Relaxed surfaces of Ba4Te3 (Pm-3m)

Miller indices refer to the conventional cell with roughly a = 7.0 Å. A slab's termination, or an adsorbate's site, needn't be the most stable one. Unless it was free, the lattice is the bulk crystal's, which may come from another functional.

A (100) slab (8 Ba and 6 Te atoms), relaxed in r2SCAN+rVV10 with the first 7 atoms held:
14
Lattice="6.9609 0 0 0 6.9609 0 0 0 26.2413" pbc="T T F"
Te 0 0 11.38
Ba 3.48 0 11.38
Ba 0 3.48 11.38
Ba 0 0 14.861
Te 3.48 0 14.861
Te 0 3.48 14.861
Ba 3.48 3.48 14.861
Ba 0 0 7.94
Te 3.48 0 7.912
Te 0 3.48 7.912
Ba 3.48 3.48 8.123
Ba 3.48 0 18.252
Ba 0 3.48 18.252
Te 0 0 18.42

A (310) slab (20 Ba and 15 Te atoms), relaxed in r2SCAN+rVV10 with the first 17 atoms held:
35
Lattice="6.9609 0 0 0 22.0122 0 0 0 29.0073" pbc="T T F"
Ba 0 8.805 12.302
Te 3.48 8.805 12.302
Ba 0 19.811 12.302
Te 0 5.503 13.403
Ba 3.48 5.503 13.403
Te 0 16.509 13.403
Ba 3.48 16.509 13.403
Ba 0 2.201 14.504
Te 3.48 2.201 14.504
Ba 0 13.207 14.504
Te 0 9.906 15.604
Ba 3.48 9.906 15.604
Te 0 20.912 15.604
Ba 3.48 20.912 15.604
Ba 0 6.604 16.705
Ba 0 17.61 16.705
Te 3.48 17.61 16.705
Te 3.48 21.896 7.976
Ba 0 21.87 8.074
Te 0 18.635 9.017
Ba 3.48 18.686 9.173
Te 3.48 15.347 10.126
Ba 0 15.377 10.161
Te 0 1.067 11.21
Te 0 12.089 11.218
Ba 3.48 0.786 11.258
Ba 3.48 12.152 11.415
Ba 3.48 3.294 17.723
Ba 3.48 14.423 17.826
Te 0 3.357 17.889
Te 0 14.29 17.859
Ba 0 0.04 18.792
Ba 3.48 18.813 19.877
Te 0 18.86 20.065
Ba 0 15.636 20.876

A (110) slab (12 Ba and 9 Te atoms), relaxed in r2SCAN+rVV10 with the first 10 atoms held:
21
Lattice="6.9609 0 0 0 9.8442 0 0 0 30.5663" pbc="T T F"
Ba 0 0 12.822
Ba 0 4.922 12.822
Te 3.48 4.922 12.822
Te 0 2.461 15.283
Ba 3.48 2.461 15.283
Te 0 7.383 15.283
Ba 3.48 7.383 15.283
Ba 0 0 17.744
Te 3.48 0 17.744
Ba 0 4.922 17.744
Te 3.48 0 7.98
Ba 0 0 8.083
Te 0 2.44 10.387
Te 0 7.404 10.387
Ba 3.48 2.291 10.503
Ba 3.48 7.553 10.503
Ba 3.48 2.401 20.147
Ba 3.48 7.443 20.147
Te 0 2.484 20.239
Te 0 7.36 20.239
Ba 0 0 22.41

A (310) slab (20 Ba and 15 Te atoms), relaxed in r2SCAN+rVV10 with the first 11 atoms held:
35
Lattice="6.9609 0 0 0 22.0122 0 0 0 26.8061" pbc="T T F"
Te 0 9.906 12.302
Ba 3.48 9.906 12.302
Te 0 20.912 12.302
Ba 3.48 20.912 12.302
Ba 0 6.604 13.403
Ba 0 17.61 13.403
Te 3.48 17.61 13.403
Te 0 3.302 14.504
Ba 3.48 3.302 14.504
Te 0 14.308 14.504
Ba 3.48 14.308 14.504
Te 0 0.816 7.858
Ba 3.48 0.629 8.088
Ba 0 8.662 9.097
Te 3.48 8.791 9.051
Ba 0 19.722 9.127
Te 0 16.404 10.04
Te 0 5.518 10.12
Ba 3.48 16.527 10.187
Ba 3.48 5.638 10.366
Ba 0 2.19 11.066
Te 3.48 2.203 11.127
Ba 0 13.26 11.296
Ba 0 10.944 15.565
Te 3.48 11.023 15.615
Ba 0 0.006 15.701
Ba 3.48 7.668 16.439
Ba 3.48 18.674 16.626
Te 0 7.727 16.694
Te 0 18.711 16.728
Ba 0 15.574 17.628
Ba 0 4.432 17.764
Te 3.48 4.475 17.762
Ba 3.48 1.247 18.688
Te 0 1.213 18.902

A (110) slab (12 Ba and 9 Te atoms), relaxed in r2SCAN+rVV10:
21
Lattice="6.9609 0 0 0 9.8442 0 0 0 30.5663" pbc="T T F"
Te 0 7.488 7.95
Ba 3.48 7.563 8.267
Te 3.48 4.928 10.348
Ba 0 5.024 10.349
Ba 0 9.696 10.481
Ba 3.48 2.385 12.693
Te 0 2.457 12.734
Te 0 7.319 12.895
Ba 3.48 7.305 12.916
Ba 0 0.018 15.283
Te 3.48 0.032 15.283
Ba 0 4.824 15.283
Te 0 7.319 17.672
Ba 3.48 7.305 17.65
Te 0 2.457 17.832
Ba 3.48 2.385 17.874
Ba 0 9.696 20.086
Te 3.48 4.928 20.218
Ba 0 5.024 20.217
Ba 3.48 7.563 22.299
Te 0 7.488 22.616

A (320) slab (24 Ba and 18 Te atoms), relaxed in r2SCAN+rVV10 with the first 21 atoms held:
42
Lattice="6.9609 0 0 0 25.0978 0 0 0 30.2795" pbc="T T F"
Te 0 0.965 12.727
Ba 3.48 0.965 12.727
Ba 0 13.514 12.727
Te 3.48 13.514 12.727
Te 0 5.792 13.692
Ba 3.48 5.792 13.692
Ba 0 18.341 13.692
Te 0 10.618 14.657
Ba 3.48 10.618 14.657
Ba 0 23.167 14.657
Te 3.48 23.167 14.657
Ba 0 2.896 15.622
Te 0 15.445 15.622
Ba 3.48 15.445 15.622
Ba 0 7.722 16.588
Te 3.48 7.722 16.588
Te 0 20.271 16.588
Ba 3.48 20.271 16.588
Te 0 0 17.553
Ba 3.48 0 17.553
Ba 0 12.549 17.553
Te 0 1.73 7.976
Ba 3.48 1.633 8.239
Te 0 11.511 9.913
Ba 0 24.082 9.947
Ba 3.48 11.378 10.141
Ba 0 3.738 10.768
Te 3.48 3.86 10.773
Te 0 21.13 11.731
Ba 0 8.751 11.836
Ba 3.48 21.282 11.838
Ba 3.48 4.722 18.311
Te 0 4.839 18.499
Ba 0 17.281 18.5
Te 3.48 17.378 18.529
Ba 0 22.302 19.425
Ba 3.48 14.393 20.078
Ba 0 1.93 20.413
Te 3.48 1.972 20.435
Te 0 14.38 20.363
Ba 3.48 24.093 21.999
Te 0 24.097 22.267

A (210) slab (16 Ba and 12 Te atoms), relaxed in r2SCAN+rVV10 with the first 14 atoms held:
28
Lattice="6.9609 0 0 0 15.565 0 0 0 26.6955" pbc="T T F"
Te 0 1.556 11.013
Ba 3.48 1.556 11.013
Ba 0 9.339 11.013
Te 3.48 9.339 11.013
Te 0 6.226 12.569
Ba 3.48 6.226 12.569
Ba 0 14.008 12.569
Ba 0 3.113 14.126
Te 3.48 3.113 14.126
Te 0 10.895 14.126
Ba 3.48 10.895 14.126
Te 0 0 15.682
Ba 3.48 0 15.682
Ba 0 7.782 15.682
Te 0 7.621 7.937
Ba 0 15.426 8.035
Te 3.48 15.547 7.965
Ba 3.48 7.459 8.17
Te 0 12.46 9.503
Ba 0 4.718 9.573
Ba 3.48 12.608 9.698
Ba 3.48 4.62 17.154
Te 0 4.679 17.248
Ba 0 12.365 17.193
Te 3.48 12.482 17.228
Ba 3.48 9.388 18.526
Ba 0 1.699 18.584
Te 0 9.356 18.743
